Relaxed point defects in Cu7BiSc6O14 (R-3)

Each is one defect in a periodic cell, named by the atoms that it adds and removes. Nearby atoms may have rearranged, and its site needn't be the most stable one. Unless it was free, the lattice is the bulk crystal's, which may come from another functional.

Bi in place of one O atom (Bi5Cu28O55Sc24, charge -3), loosely relaxed in r2SCAN:
112
Lattice="0 10.0216 5.6952 8.679 -5.0108 5.6952 8.679 5.0108 -5.6952" pbc="T T T"
O 8.672 5.002 -3.808
Sc 9.868 3.608 -2.849
Sc 6.841 4.713 -2.762
Sc 9.281 6.822 -2.795
Bi 13.037 2.545 -2.43
O 10.819 2.073 -1.778
O 8.046 3.254 -1.771
O 4.931 4.295 -1.832
O 10.515 5.349 -1.79
O 10.057 8.419 -1.789
O 7.447 6.414 -1.715
Cu 5.431 1.207 -0.048
Cu 10.927 2.044 0.015
Cu 2.52 2.201 0.005
Cu 8.086 3.384 0.044
Cu 4.851 4.219 -0.005
Cu 10.408 5.435 0.041
Cu 12.881 7.531 0.031
Cu 9.97 8.459 0.006
Cu 9.261 11.951 0.04
Cu 17.291 0.046 0.052
Cu 14.459 0.919 0.145
Cu 14.309 4.855 0.121
Cu 7.538 6.378 0.094
Cu 6.678 9.669 0.064
O 8.722 -0.092 1.73
O 11.541 -0.847 1.759
O 5.451 1.14 1.76
O 2.462 2.157 1.836
O 11.202 2.164 1.784
O 16.449 2.693 1.759
O 4.958 4.254 1.815
O 2.363 5.583 1.778
O 9.867 8.601 1.819
O 9.274 11.831 1.844
O 6.523 12.987 1.775
O 3.067 -1.043 1.93
O 14.196 1.009 1.942
O 8.041 3.319 1.868
O 13.582 4.227 1.855
O 10.501 5.4 1.881
O 7.429 6.473 1.914
O 4.358 7.591 1.875
O 12.863 7.578 1.893
O 6.797 9.721 1.887
O 12.413 10.746 1.896
Sc 6.766 -0.304 2.596
Sc 9.309 1.771 2.658
Sc 11.787 3.921 2.796
Sc 5.498 6.079 2.763
Sc 8.022 8.29 2.834
Sc 13.662 9.268 2.849
Sc 10.512 10.375 2.757
Sc 9.865 -1.413 2.921
Sc 3.681 0.777 2.9
Sc 12.356 0.752 2.91
Sc 6.144 2.843 2.879
Sc 3.072 3.97 2.907
Sc 14.181 5.995 2.924
Sc 11.132 7.214 2.866
Sc 4.966 9.285 2.921
Sc 7.475 11.491 2.899
Sc 14.807 2.861 2.957
Sc 2.496 7.218 2.974
Bi 8.663 5.013 3.269
O 7.51 1.35 3.501
O 7.953 -1.75 3.772
O 10.497 0.389 3.808
O 11.761 9.022 3.844
O 8.677 10.052 3.815
O 5.597 11.124 3.836
O 11.15 -2.832 3.863
O 5.113 -0.389 3.931
O 4.297 2.531 3.866
O 12.938 2.492 3.898
O 10.086 3.286 3.925
O 6.471 4.656 3.922
O 12.286 5.726 3.851
O 3.754 5.764 3.941
O 14.891 7.818 3.851
O 6.192 7.853 3.871
O 15.193 4.587 3.978
O 0.723 7.036 3.96
O 9.351 7.179 4.004
O 3.154 9.015 3.976
O 14.458 10.854 4.028
Cu 8.242 0.282 5.058
Cu 7.866 -2.115 5.611
Cu 10.785 0.475 5.64
Cu 11.565 9.12 5.643
Cu 8.821 10.006 5.624
Cu 12.873 2.556 5.734
Cu 6.505 4.911 5.741
Cu 12.286 5.482 5.65
Cu 6.093 7.699 5.696
Cu 15.117 7.948 5.654
Cu 10.067 3.384 5.773
Cu 3.849 5.782 5.759
Cu 9.349 7.041 5.808
Cu 3.115 8.97 5.798
Bi 6.994 2.155 6.304
Bi 8.703 -0.065 7.492
O 12.296 5.43 7.47
O 6.146 7.827 7.524
O 9.953 3.631 7.61
O 6.758 4.828 7.56
O 9.338 6.798 7.603
Bi 13.009 7.542 8.194
Sc 10.538 5.348 8.614
Sc 7.462 6.441 8.551
Sc 8.12 3.261 8.738
O 8.697 5.075 9.61

Bi in place of one O atom (Bi5Cu28O55Sc24, charge +2, atomic moments summing to 2.6 μB), loosely relaxed in r2SCAN:
112
Lattice="0 10.0216 5.6952 8.679 -5.0108 5.6952 8.679 5.0108 -5.6952" pbc="T T T"
O 8.674 5.046 -3.827
Sc 9.869 3.578 -2.893
Sc 6.833 4.699 -2.837
Sc 9.296 6.763 -2.758
Bi 4.352 2.529 -2.622
Bi 13.007 2.524 -2.508
O 8.027 3.224 -1.901
O 10.838 2.093 -1.761
O 10.543 5.335 -1.834
O 7.433 6.454 -1.798
O 9.889 8.63 -1.838
O 5.023 4.583 -1.739
Cu 8.028 3.06 -0.095
Cu 8.682 0.06 -0.048
Cu 5.686 0.943 0.001
Cu 10.92 2.119 0.047
Cu 10.711 5.363 -0.024
Cu 7.294 6.555 0.006
Cu 4.326 7.437 0.03
Cu 13.004 7.438 0.037
Cu 9.849 8.673 -0.001
Cu 6.843 9.658 -0.013
Cu 9.319 11.756 -0.029
Cu 14.428 0.948 0.068
Cu 2.271 2.174 0.079
Cu 4.918 4.52 0.071
Cu 13.737 4.605 0.115
O 7.95 3.031 1.717
O 11.718 -0.978 1.815
O 8.677 -0.026 1.778
O 5.508 1.091 1.797
O 11.161 2.184 1.844
O 16.648 2.95 1.798
O 2.143 5.439 1.811
O 10.778 5.418 1.788
O 7.247 6.626 1.813
O 9.891 8.588 1.821
O 6.815 9.671 1.804
O 9.326 11.798 1.783
O 6.268 12.939 1.804
O 3.078 -1.04 1.867
O 14.225 1.093 1.861
O 2.442 2.205 1.899
O 4.942 4.312 1.882
O 13.62 4.313 1.934
O 4.32 7.522 1.865
O 13.007 7.494 1.898
O 12.418 10.688 1.889
Sc 9.893 -1.447 2.745
Sc 6.78 -0.314 2.71
Sc 9.292 1.777 2.723
Bi 8.658 5.031 2.741
Sc 3.686 0.762 2.838
Sc 12.384 0.765 2.836
Sc 6.14 2.848 2.796
Sc 11.136 7.22 2.848
Sc 4.985 9.275 2.842
Sc 10.512 10.359 2.819
Sc 7.483 11.45 2.766
Sc 14.833 2.831 2.898
Sc 11.762 3.914 2.898
Sc 3.135 3.96 2.934
Sc 5.522 6.114 2.912
Sc 2.517 7.215 2.915
Sc 8.019 8.29 2.869
Sc 13.662 9.272 2.851
Sc 14.067 6.035 3.098
O 7.475 1.402 3.729
O 14.933 7.796 3.835
O 8.679 10.043 3.819
O 8.031 -1.729 3.852
O 10.485 0.327 3.869
O 4.32 2.516 3.886
O 12.987 2.509 3.892
O 9.95 3.434 3.912
O 6.678 4.615 3.897
O 15.434 4.646 3.861
O 3.7 5.766 3.94
O 0.628 6.867 3.851
O 9.317 6.948 3.886
O 6.183 7.872 3.897
O 3.129 8.982 3.901
O 11.802 8.967 3.857
O 5.786 10.909 3.895
O 10.871 -2.869 3.953
O 5.077 -0.393 3.969
O 12.275 5.734 3.953
O 14.49 10.854 3.961
Cu 8.568 0.139 5
Cu 8.655 -4.865 5.746
Cu 7.988 -2.102 5.667
Cu 10.875 0.407 5.681
Cu 6.798 4.668 5.726
Cu 9.323 6.827 5.699
Cu 6.152 7.839 5.719
Cu 14.907 7.861 5.674
Cu 3.168 8.94 5.73
Cu 11.779 8.978 5.682
Cu 9.854 3.509 5.756
Cu 3.739 5.768 5.76
Cu 12.296 5.751 5.764
Bi 7.056 1.883 6.137
O 9.304 6.777 7.515
O 6.226 7.863 7.544
O 9.894 3.605 7.6
O 6.862 4.676 7.564
O 12.367 5.654 7.571
Bi 8.673 0.009 8.258
Sc 7.464 6.461 8.508
Sc 10.546 5.372 8.565
Sc 8.121 3.387 8.772
O 8.709 5.101 9.618

Bi in place of one O atom (Bi5Cu28O55Sc24, charge +4, atomic moments summing to 0.9 μB), loosely relaxed in r2SCAN:
112
Lattice="0 10.0216 5.6952 8.679 -5.0108 5.6952 8.679 5.0108 -5.6952" pbc="T T T"
O 8.689 5.047 -3.823
Sc 9.871 3.572 -2.874
Sc 6.847 4.694 -2.835
Sc 9.297 6.766 -2.776
Bi 4.364 2.539 -2.675
Bi 13.003 2.496 -2.512
O 8.037 3.232 -1.869
O 10.863 2.086 -1.753
O 5.023 4.582 -1.753
O 10.554 5.356 -1.841
O 7.439 6.466 -1.813
O 9.854 8.67 -1.848
Cu 7.987 3.001 -0.066
Cu 8.68 0.081 -0.016
Cu 14.467 0.919 0.038
Cu 5.707 1.006 0.019
Cu 10.765 5.438 -0.044
Cu 7.259 6.593 -0.014
Cu 4.33 7.44 0.023
Cu 12.796 7.421 0.034
Cu 9.849 8.675 0.001
Cu 6.853 9.64 0.037
Cu 9.323 11.77 -0.004
Cu 10.915 2.12 0.055
Cu 2.299 2.179 0.059
Cu 4.919 4.522 0.058
Cu 13.735 4.614 0.127
O 11.697 -0.948 1.793
O 8.649 0.006 1.824
O 5.533 1.091 1.826
O 14.242 1.098 1.833
O 7.918 2.941 1.752
O 16.665 2.989 1.782
O 2.098 5.435 1.799
O 10.83 5.427 1.763
O 7.224 6.653 1.796
O 9.901 8.574 1.825
O 6.818 9.675 1.849
O 9.333 11.792 1.809
O 6.314 12.938 1.801
O 3.095 -1.057 1.878
O 2.444 2.211 1.884
O 11.141 2.196 1.856
O 4.926 4.323 1.87
O 13.665 4.364 1.935
O 13.085 7.429 1.883
O 4.312 7.531 1.862
O 12.435 10.679 1.886
Bi 8.658 5.034 2.611
Sc 9.901 -1.444 2.737
Sc 6.777 -0.338 2.725
Sc 6.097 2.885 2.735
Sc 3.676 0.758 2.812
Sc 12.403 0.765 2.812
Sc 9.318 1.781 2.762
Sc 13.673 9.253 2.848
Sc 10.514 10.351 2.829
Sc 7.491 11.45 2.807
Sc 14.849 2.819 2.894
Sc 11.753 3.914 2.902
Sc 3.107 3.974 2.922
Sc 5.511 6.136 2.904
Sc 2.518 7.217 2.91
Sc 11.134 7.205 2.853
Sc 8.019 8.289 2.884
Sc 4.984 9.283 2.872
Sc 14.05 5.997 3.218
O 8.027 -1.748 3.849
O 14.968 7.763 3.824
O 11.83 8.935 3.84
O 8.698 10.026 3.848
O 10.891 -2.86 3.932
O 10.491 0.331 3.875
O 7.469 1.412 3.916
O 4.282 2.527 3.884
O 12.995 2.52 3.877
O 9.923 3.477 3.913
O 6.727 4.628 3.858
O 15.451 4.625 3.907
O 3.689 5.766 3.932
O 0.634 6.858 3.872
O 9.308 6.873 3.85
O 6.181 7.863 3.909
O 3.107 8.975 3.908
O 14.521 10.815 3.926
O 5.764 10.94 3.913
O 5.081 -0.375 4.004
O 12.244 5.713 3.977
Cu 8.571 0.146 5.041
Cu 8.679 -4.855 5.75
Cu 8.015 -2.082 5.662
Cu 10.864 0.361 5.678
Cu 6.879 4.716 5.68
Cu 9.304 6.754 5.67
Cu 6.154 7.826 5.725
Cu 14.994 7.839 5.674
Cu 3.147 8.929 5.738
Cu 11.779 8.984 5.667
Cu 9.84 3.533 5.751
Cu 12.288 5.696 5.779
Cu 3.717 5.781 5.754
Bi 6.776 2.019 5.94
O 6.908 4.583 7.514
O 9.304 6.776 7.491
O 6.236 7.872 7.547
O 9.853 3.585 7.588
O 12.368 5.627 7.578
Bi 8.655 0.024 8.284
Sc 7.475 6.457 8.481
Sc 10.557 5.381 8.565
Sc 8.155 3.406 8.832
O 8.72 5.125 9.624

Bi in place of one O atom (Bi5Cu28O55Sc24, charge -2, atomic moments summing to 0.8 μB), loosely relaxed in r2SCAN:
112
Lattice="0 10.0216 5.6952 8.679 -5.0108 5.6952 8.679 5.0108 -5.6952" pbc="T T T"
O 8.665 5.011 -3.809
Sc 9.864 3.608 -2.853
Sc 6.84 4.703 -2.765
Sc 9.28 6.815 -2.783
Bi 13.033 2.555 -2.447
O 10.827 2.081 -1.781
O 8.041 3.25 -1.775
O 4.93 4.298 -1.835
O 10.515 5.352 -1.793
O 10.026 8.451 -1.811
O 7.438 6.412 -1.72
Cu 5.43 1.206 -0.051
Cu 10.928 2.042 0.015
Cu 2.525 2.201 0.005
Cu 8.061 3.364 0.046
Cu 4.853 4.223 -0.007
Cu 10.401 5.431 0.036
Cu 12.887 7.527 0.036
Cu 9.924 8.487 -0.013
Cu 9.257 11.94 0.021
Cu 17.292 0.049 0.054
Cu 14.427 0.946 0.139
Cu 14.275 4.833 0.123
Cu 7.518 6.375 0.093
Cu 6.718 9.658 0.056
O 8.709 -0.075 1.736
O 11.549 -0.835 1.751
O 5.459 1.142 1.759
O 2.451 2.174 1.835
O 11.192 2.153 1.791
O 16.486 2.762 1.774
O 4.948 4.268 1.815
O 2.282 5.552 1.789
O 9.871 8.605 1.805
O 9.282 11.834 1.829
O 6.519 12.981 1.758
O 3.068 -1.032 1.92
O 14.196 1.02 1.942
O 8.032 3.3 1.87
O 13.588 4.224 1.868
O 10.506 5.393 1.872
O 7.424 6.469 1.914
O 4.35 7.572 1.881
O 12.901 7.569 1.899
O 6.8 9.714 1.878
O 12.42 10.744 1.89
Sc 6.765 -0.293 2.614
Sc 9.304 1.77 2.678
Sc 11.779 3.912 2.791
Sc 5.506 6.08 2.784
Sc 11.131 7.215 2.841
Sc 8.031 8.289 2.831
Sc 10.512 10.379 2.755
Sc 9.875 -1.42 2.877
Sc 12.353 0.747 2.909
Sc 3.679 0.784 2.894
Sc 6.135 2.852 2.856
Sc 3.076 3.969 2.92
Sc 14.153 5.988 2.948
Sc 4.971 9.283 2.912
Sc 13.655 9.28 2.867
Sc 7.48 11.487 2.885
Sc 14.806 2.848 2.967
Sc 2.501 7.22 2.971
Bi 8.669 5.017 3.256
O 7.503 1.36 3.545
O 7.989 -1.729 3.814
O 10.48 0.359 3.838
O 14.903 7.808 3.826
O 11.76 9.016 3.835
O 8.682 10.054 3.812
O 5.6 11.121 3.83
O 11.143 -2.828 3.862
O 5.11 -0.384 3.934
O 4.296 2.531 3.871
O 12.937 2.486 3.907
O 10.086 3.284 3.934
O 6.475 4.642 3.934
O 12.278 5.72 3.851
O 3.743 5.767 3.936
O 0.701 7.012 3.93
O 6.199 7.857 3.866
O 15.237 4.594 3.957
O 9.364 7.168 3.991
O 3.157 9.011 3.969
O 14.462 10.87 4.026
Cu 8.282 0.223 5.079
Cu 7.864 -2.138 5.63
Cu 15.126 7.904 5.635
Cu 11.563 9.128 5.634
Cu 8.818 10.014 5.625
Cu 10.786 0.476 5.652
Cu 12.874 2.527 5.744
Cu 12.274 5.483 5.652
Cu 6.129 7.724 5.691
Cu 10.074 3.388 5.777
Cu 6.508 4.912 5.753
Cu 3.848 5.783 5.754
Cu 9.356 7.017 5.793
Cu 3.149 8.993 5.789
Bi 7.023 2.118 6.262
O 12.3 5.429 7.468
O 6.177 7.839 7.524
Bi 8.633 0.018 7.647
O 9.957 3.632 7.61
O 6.776 4.801 7.574
O 9.331 6.794 7.592
Bi 13.015 7.538 8.199
Sc 7.459 6.451 8.544
Sc 10.548 5.354 8.615
Sc 8.13 3.297 8.733
O 8.702 5.09 9.614

Bi in place of one Cu atom (Bi5Cu27O56Sc24, charge +2), loosely relaxed in r2SCAN:
112
Lattice="0 10.0216 5.6952 8.679 -5.0108 5.6952 8.679 5.0108 -5.6952" pbc="T T T"
O 8.704 4.999 -3.841
Sc 9.331 6.742 -2.879
Bi 13.033 2.49 -2.782
Sc 9.889 3.573 -2.832
Sc 6.871 4.676 -2.801
Bi 8.701 9.999 -2.773
O 4.976 4.333 -1.893
O 10.981 2.079 -1.786
O 8.076 3.234 -1.803
O 10.566 5.355 -1.823
O 7.486 6.461 -1.823
O 10.096 8.409 -1.791
Cu 5.521 1.089 -0.051
Cu 4.917 4.272 -0.078
Cu 14.364 1.004 0.044
Cu 11.059 2.064 0.023
Cu 2.527 2.18 -0.027
Cu 8.109 3.177 0.003
Cu 13.737 4.433 0.047
Cu 10.568 5.428 0.004
Cu 7.441 6.47 0
Cu 12.509 7.724 -0.021
Cu 10.014 8.436 0.019
Cu 8.679 14.984 0.023
Cu 6.71 9.629 0.079
Cu 9.334 11.917 0.052
O 11.57 -0.834 1.743
O 4.95 4.309 1.741
O 3.01 -0.966 1.824
O 8.703 0.002 1.83
O 5.546 1.043 1.769
O 2.504 2.162 1.804
O 11.176 2.166 1.829
O 8.09 3.13 1.812
O 16.701 3.066 1.786
O 2.008 5.397 1.81
O 10.631 5.394 1.827
O 7.386 6.496 1.828
O 4.349 7.509 1.834
O 13.036 7.494 1.808
O 9.903 8.571 1.821
O 12.389 10.6 1.788
O 6.537 12.954 1.777
O 14.262 1.061 1.859
O 13.689 4.33 1.852
O 6.824 9.682 1.886
O 9.331 11.794 1.86
Sc 6.177 2.865 2.547
Sc 6.872 -0.341 2.746
Sc 3.695 0.759 2.826
Sc 9.36 1.743 2.843
Sc 3.151 3.934 2.808
Sc 11.819 3.909 2.82
Sc 5.536 6.093 2.804
Sc 11.174 7.201 2.841
Sc 8.047 8.265 2.842
Sc 10.512 10.342 2.829
Sc 9.906 -1.424 2.888
Sc 12.393 0.746 2.862
Sc 14.871 2.806 2.858
Sc 2.519 7.192 2.851
Sc 4.976 9.262 2.891
Sc 13.665 9.271 2.865
Sc 7.496 11.453 2.89
Bi 8.703 5.012 3.057
Sc 14.199 6.067 3.076
O 11.135 -2.874 3.841
O 8.031 -1.764 3.844
O 7.441 1.467 3.793
O 4.376 2.514 3.846
O 3.718 5.716 3.842
O 11.815 8.964 3.825
O 5.615 11.066 3.828
O 5.082 -0.46 3.938
O 10.549 0.343 3.876
O 13.031 2.51 3.853
O 10.122 3.37 3.946
O 6.527 4.512 3.889
O 12.334 5.724 3.858
O 0.701 6.989 3.934
O 9.395 7.057 3.947
O 6.21 7.813 3.855
O 14.884 7.872 3.874
O 3.132 8.927 3.894
O 8.698 10.008 3.86
O 14.429 10.922 3.921
O 15.295 4.573 3.967
Bi 6.36 1.83 5.636
Cu 11.633 9.138 5.627
Cu 8.03 -1.894 5.658
Cu 10.699 0.345 5.685
Cu 12.981 2.549 5.693
Cu 6.64 4.599 5.697
Cu 12.292 5.487 5.654
Cu 3.734 5.614 5.659
Cu 6.299 7.829 5.666
Cu 15.125 7.973 5.67
Cu 3.071 8.978 5.704
Cu 8.75 9.988 5.689
Cu 10.128 3.496 5.758
Cu 9.36 6.933 5.758
O 6.837 4.645 7.501
O 12.306 5.401 7.461
O 6.38 7.883 7.476
O 7.331 1.53 7.55
O 9.9 3.566 7.562
O 9.344 6.781 7.57
Bi 13.03 7.51 8.215
Sc 7.511 6.44 8.548
Sc 8.085 3.268 8.601
Sc 10.545 5.326 8.592
O 8.689 5.013 9.579

Bi in place of one Cu atom (Bi5Cu27O56Sc24, charge +1, atomic moments summing to 0.9 μB), loosely relaxed in r2SCAN:
112
Lattice="0 10.0216 5.6952 8.679 -5.0108 5.6952 8.679 5.0108 -5.6952" pbc="T T T"
O 8.69 5.01 -3.841
Sc 9.336 6.754 -2.891
Sc 9.893 3.592 -2.808
Sc 6.865 4.686 -2.799
Bi 8.698 10.003 -2.477
O 4.966 4.324 -1.906
O 11.08 2.103 -1.839
O 8.078 3.251 -1.791
O 10.553 5.359 -1.812
O 7.485 6.466 -1.824
O 10.189 8.315 -1.76
Cu 5.493 1.097 -0.055
Cu 4.919 4.267 -0.091
Cu 14.301 1.026 0.026
Cu 2.573 2.096 -0.041
Cu 11.143 2.082 -0.024
Cu 8.152 3.295 0.013
Cu 13.739 4.353 -0.012
Cu 10.541 5.44 0.014
Cu 7.504 6.433 0.01
Cu 12.743 7.601 -0.025
Cu 10.093 8.379 0.044
Cu 8.678 14.957 0.024
Cu 6.638 9.597 0.114
Cu 9.385 12.031 0.084
O 4.937 4.301 1.721
O 12.334 10.468 1.723
O 2.931 -0.891 1.781
O 11.545 -0.829 1.766
O 8.715 -0.024 1.824
O 5.535 1.046 1.764
O 2.504 2.143 1.782
O 11.189 2.154 1.79
O 8.101 3.21 1.819
O 13.666 4.3 1.834
O 10.588 5.398 1.843
O 7.42 6.479 1.838
O 4.343 7.515 1.821
O 13.047 7.473 1.824
O 9.902 8.572 1.831
O 6.552 12.958 1.781
O 14.258 1.058 1.85
O 16.739 3.196 1.87
O 1.867 5.377 1.863
O 6.823 9.695 1.907
O 9.331 11.808 1.883
Sc 6.176 2.866 2.582
Sc 6.863 -0.344 2.747
Sc 3.697 0.747 2.848
Sc 9.353 1.748 2.777
Sc 14.857 2.823 2.831
Sc 3.137 3.916 2.766
Sc 11.816 3.907 2.776
Sc 5.538 6.078 2.785
Sc 2.506 7.194 2.817
Sc 11.17 7.199 2.843
Sc 8.052 8.265 2.836
Sc 10.52 10.34 2.835
Sc 9.895 -1.412 2.938
Sc 12.38 0.749 2.873
Sc 4.967 9.261 2.897
Sc 13.656 9.274 2.867
Sc 7.496 11.466 2.91
Sc 14.188 6.05 3.052
Bi 8.684 5.017 3.15
O 7.454 1.462 3.685
O 11.16 -2.885 3.828
O 5.02 -0.61 3.835
O 4.388 2.503 3.825
O 13.017 2.501 3.846
O 3.697 5.709 3.791
O 12.315 5.712 3.85
O 6.205 7.809 3.829
O 11.806 8.958 3.846
O 5.595 11.082 3.822
O 8.025 -1.741 3.902
O 10.529 0.372 3.903
O 10.131 3.334 3.917
O 6.498 4.545 3.869
O 14.859 7.878 3.884
O 3.121 8.935 3.867
O 8.698 10.018 3.863
O 14.347 11.004 3.892
O 15.189 4.535 4.012
O 0.75 7.098 3.972
O 9.404 7.103 3.969
Cu 3.697 5.53 5.602
Cu 12.285 5.486 5.646
Cu 6.378 7.799 5.631
Cu 11.59 9.127 5.648
Cu 8.031 -1.729 5.733
Cu 10.554 0.392 5.726
Bi 6.609 1.71 5.692
Cu 12.977 2.554 5.684
Cu 10.096 3.437 5.729
Cu 6.62 4.574 5.709
Cu 15.128 7.977 5.674
Cu 3.003 9.066 5.667
Cu 8.775 9.962 5.691
Cu 9.385 7.02 5.784
O 6.487 7.889 7.434
O 9.881 3.57 7.53
O 6.827 4.677 7.544
O 12.301 5.399 7.45
O 9.34 6.807 7.593
O 7.413 1.434 7.738
Bi 13.025 7.516 8.18
Bi 4.354 7.505 8.369
Sc 8.072 3.274 8.594
Sc 10.53 5.33 8.566
Sc 7.502 6.446 8.577
O 8.69 5.023 9.584
